Relaxed surfaces of Ti5Si4 (P41212)

Miller indices refer to the conventional cell with roughly a = 6.7 Å, c = 12.2 Å. A slab's termination, or an adsorbate's site, needn't be the most stable one. Unless it was free, the lattice is the bulk crystal's, which may come from another functional.

A (110) slab with H added as an adsorbate (HSi32Ti40), relaxed in RPBE with the first 36 atoms held:
73
Lattice="9.5539 0 0 0 12.2808 0 0 0 22.8003" pbc="T T F"
Si 3.616 3.901 5.976
Si 9.04 4.112 5.978
Si 0.514 8.169 5.978
Si 5.938 8.38 5.976
Ti 4.777 6.14 6.211
Ti 6.379 3.54 6.433
Ti 1.604 5.729 6.437
Ti 7.95 6.552 6.437
Ti 3.175 8.74 6.433
Si 1.633 0.73 6.618
Si 7.921 11.551 6.618
Ti 8.855 1.653 6.915
Ti 0.699 10.628 6.915
Ti 4.025 1.611 7.069
Ti 5.529 10.67 7.069
Si 6.432 0.962 7.368
Si 3.122 11.319 7.368
Ti 1.641 3.077 7.659
Ti 7.913 9.204 7.659
Si 6.411 5.282 8.196
Si 3.143 6.998 8.196
Ti 4.047 4.592 8.488
Ti 8.865 4.612 8.492
Ti 0.689 7.669 8.492
Ti 5.507 7.689 8.488
Si 1.64 5.305 9.077
Si 7.914 6.976 9.077
Ti 4.777 0 9.33
Ti 1.638 0.347 9.369
Si 9.249 2.135 9.358
Si 3.498 2.271 9.419
Ti 6.392 2.721 9.381
Ti 3.162 9.56 9.381
Si 6.056 10.01 9.419
Si 0.304 10.146 9.358
Ti 7.916 11.934 9.369
Ti 1.616 3.419 10.921
Si 8.276 3.868 10.884
Si 4.479 4.003 10.945
Ti 6.418 5.794 10.933
Ti 3.143 6.489 10.933
Si 5.084 8.274 10.941
Si 1.277 8.41 10.882
Ti 7.934 8.854 10.92
Ti 9.553 6.142 10.975
Si 6.413 0.838 11.231
Si 3.138 11.45 11.226
Ti 4.088 1.531 11.809
Ti 8.823 1.543 11.813
Ti 0.733 10.734 11.809
Ti 5.468 10.752 11.812
Si 7.921 11.396 12.009
Si 1.635 0.863 12.117
Ti 3.135 9.216 12.64
Ti 6.428 3.053 12.656
Si 1.666 5.178 12.935
Si 7.897 7.116 12.957
Ti 8.812 4.537 13.227
Ti 0.748 7.757 13.235
Ti 4.093 4.488 13.387
Ti 5.472 7.775 13.385
Si 6.422 5.401 13.686
Si 3.14 6.872 13.691
Ti 6.456 0.335 13.907
Ti 1.632 2.594 13.89
Ti 7.896 9.759 13.882
Ti 3.164 11.88 13.874
Ti 9.516 12.254 14.065
Si 4.312 2.011 14.316
Si 8.451 2.257 14.315
Si 1.18 10.049 14.315
Si 5.206 10.212 14.299
H 7.867 11.494 14.841

A (110) slab with S added as an adsorbate (SSi32Ti40), relaxed in RPBE with the first 36 atoms held:
73
Lattice="9.5539 0 0 0 12.2808 0 0 0 22.8003" pbc="T T F"
Si 3.616 3.901 5.976
Si 9.04 4.112 5.978
Si 0.514 8.169 5.978
Si 5.938 8.38 5.976
Ti 4.777 6.14 6.211
Ti 6.379 3.54 6.433
Ti 1.604 5.729 6.437
Ti 7.95 6.552 6.437
Ti 3.175 8.74 6.433
Si 1.633 0.73 6.618
Si 7.921 11.551 6.618
Ti 8.855 1.653 6.915
Ti 0.699 10.628 6.915
Ti 4.025 1.611 7.069
Ti 5.529 10.67 7.069
Si 6.432 0.962 7.368
Si 3.122 11.319 7.368
Ti 1.641 3.077 7.659
Ti 7.913 9.204 7.659
Si 6.411 5.282 8.196
Si 3.143 6.998 8.196
Ti 4.047 4.592 8.488
Ti 8.865 4.612 8.492
Ti 0.689 7.669 8.492
Ti 5.507 7.689 8.488
Si 1.64 5.305 9.077
Si 7.914 6.976 9.077
Ti 4.777 0 9.33
Ti 1.638 0.347 9.369
Si 9.249 2.135 9.358
Si 3.498 2.271 9.419
Ti 6.392 2.721 9.381
Ti 3.162 9.56 9.381
Si 6.056 10.01 9.419
Si 0.304 10.146 9.358
Ti 7.916 11.934 9.369
Ti 1.617 3.418 10.916
Si 8.28 3.862 10.878
Si 4.48 4.003 10.943
Ti 6.421 5.788 10.931
Ti 3.146 6.494 10.932
Si 5.096 8.27 10.932
Si 1.265 8.41 10.871
Ti 7.936 8.858 10.917
Ti 0 6.142 10.97
Si 6.415 0.833 11.237
Si 3.139 11.454 11.223
Ti 4.089 1.534 11.81
Ti 8.823 1.533 11.81
Ti 0.727 10.741 11.802
Ti 5.471 10.743 11.817
Si 1.63 0.861 12.137
Si 7.921 11.392 12.064
Ti 3.132 9.197 12.59
Ti 6.434 3.057 12.653
Si 1.677 5.185 12.93
Si 7.895 7.106 12.943
Ti 8.821 4.559 13.204
Ti 0.747 7.758 13.224
Ti 4.102 4.505 13.384
Ti 5.471 7.764 13.379
Si 6.432 5.394 13.692
Si 3.134 6.884 13.694
Ti 6.417 0.369 13.947
Ti 1.64 2.61 13.892
Ti 7.872 9.693 13.902
Ti 3.187 11.882 13.878
Ti 9.511 12.232 14.177
Si 4.311 2.045 14.317
Si 8.514 2.298 14.269
Si 1.286 10.052 14.261
Si 5.083 10.155 14.269
S 7.683 11.358 15.592

A (110) slab with S added as an adsorbate (SSi32Ti40), relaxed in RPBE with the first 36 atoms held:
73
Lattice="9.5539 0 0 0 12.2808 0 0 0 22.8003" pbc="T T F"
Si 3.616 3.901 5.976
Si 9.04 4.112 5.978
Si 0.514 8.169 5.978
Si 5.938 8.38 5.976
Ti 4.777 6.14 6.211
Ti 6.379 3.54 6.433
Ti 1.604 5.729 6.437
Ti 7.95 6.552 6.437
Ti 3.175 8.74 6.433
Si 1.633 0.73 6.618
Si 7.921 11.551 6.618
Ti 8.855 1.653 6.915
Ti 0.699 10.628 6.915
Ti 4.025 1.611 7.069
Ti 5.529 10.67 7.069
Si 6.432 0.962 7.368
Si 3.122 11.319 7.368
Ti 1.641 3.077 7.659
Ti 7.913 9.204 7.659
Si 6.411 5.282 8.196
Si 3.143 6.998 8.196
Ti 4.047 4.592 8.488
Ti 8.865 4.612 8.492
Ti 0.689 7.669 8.492
Ti 5.507 7.689 8.488
Si 1.64 5.305 9.077
Si 7.914 6.976 9.077
Ti 4.777 0 9.33
Ti 1.638 0.347 9.369
Si 9.249 2.135 9.358
Si 3.498 2.271 9.419
Ti 6.392 2.721 9.381
Ti 3.162 9.56 9.381
Si 6.056 10.01 9.419
Si 0.304 10.146 9.358
Ti 7.916 11.934 9.369
Ti 1.619 3.419 10.925
Si 8.282 3.87 10.891
Si 4.473 4.004 10.938
Ti 6.413 5.791 10.927
Ti 3.141 6.488 10.929
Si 5.083 8.27 10.937
Si 1.279 8.41 10.877
Ti 7.94 8.864 10.92
Ti 0 6.142 10.967
Si 6.41 0.829 11.232
Si 3.136 11.446 11.223
Ti 4.079 1.532 11.8
Ti 8.811 1.535 11.819
Ti 0.727 10.732 11.806
Ti 5.464 10.741 11.806
Si 1.627 0.856 12.101
Si 7.914 11.417 12.105
Ti 6.416 3.061 12.632
Ti 3.141 9.216 12.63
Si 1.664 5.187 12.931
Si 7.893 7.115 12.935
Ti 8.805 4.595 13.239
Ti 0.747 7.746 13.221
Ti 4.085 4.492 13.376
Ti 5.475 7.792 13.379
Si 6.411 5.408 13.683
Si 3.146 6.88 13.681
Ti 1.669 2.617 13.842
Ti 6.382 0.405 13.935
Ti 7.931 9.671 13.875
Ti 3.16 11.875 13.859
Ti 9.549 12.235 14.119
Si 4.281 2.031 14.307
Si 8.456 2.337 14.273
Si 1.189 10.025 14.306
Si 5.24 10.24 14.305
S 7.99 0.697 15.777

A (110) slab with OH added as an adsorbate (HOSi32Ti40), relaxed in RPBE with the first 36 atoms held:
74
Lattice="9.5539 0 0 0 12.2808 0 0 0 22.8003" pbc="T T F"
Si 3.616 3.901 5.976
Si 9.04 4.112 5.978
Si 0.514 8.169 5.978
Si 5.938 8.38 5.976
Ti 4.777 6.14 6.211
Ti 6.379 3.54 6.433
Ti 1.604 5.729 6.437
Ti 7.95 6.552 6.437
Ti 3.175 8.74 6.433
Si 1.633 0.73 6.618
Si 7.921 11.551 6.618
Ti 8.855 1.653 6.915
Ti 0.699 10.628 6.915
Ti 4.025 1.611 7.069
Ti 5.529 10.67 7.069
Si 6.432 0.962 7.368
Si 3.122 11.319 7.368
Ti 1.641 3.077 7.659
Ti 7.913 9.204 7.659
Si 6.411 5.282 8.196
Si 3.143 6.998 8.196
Ti 4.047 4.592 8.488
Ti 8.865 4.612 8.492
Ti 0.689 7.669 8.492
Ti 5.507 7.689 8.488
Si 1.64 5.305 9.077
Si 7.914 6.976 9.077
Ti 4.777 0 9.33
Ti 1.638 0.347 9.369
Si 9.249 2.135 9.358
Si 3.498 2.271 9.419
Ti 6.392 2.721 9.381
Ti 3.162 9.56 9.381
Si 6.056 10.01 9.419
Si 0.304 10.146 9.358
Ti 7.916 11.934 9.369
Ti 1.62 3.419 10.92
Si 8.278 3.865 10.88
Si 4.483 4.003 10.944
Ti 6.42 5.792 10.933
Ti 3.147 6.492 10.935
Si 5.095 8.27 10.931
Si 1.268 8.409 10.873
Ti 7.932 8.857 10.921
Ti -0.001 6.144 10.974
Si 6.413 0.838 11.233
Si 3.14 11.455 11.222
Ti 4.088 1.534 11.812
Ti 8.821 1.539 11.82
Ti 0.733 10.734 11.809
Ti 5.474 10.748 11.82
Si 7.925 11.392 12.012
Si 1.63 0.861 12.121
Ti 3.132 9.204 12.601
Ti 6.438 3.055 12.659
Si 1.676 5.183 12.936
Si 7.896 7.121 12.957
Ti 8.822 4.558 13.207
Ti 0.741 7.775 13.23
Ti 4.104 4.505 13.383
Ti 5.466 7.76 13.374
Si 6.435 5.396 13.697
Si 3.131 6.885 13.696
Ti 6.447 0.323 13.907
Ti 1.651 2.59 13.89
Ti 7.847 9.731 13.861
Ti 3.171 11.903 13.879
Ti 9.498 12.239 14.108
Si 4.345 2.03 14.317
Si 8.517 2.306 14.299
Si 1.283 10.061 14.285
Si 5.066 10.148 14.276
O 7.835 11.424 15.154
H 7.728 11.376 16.119
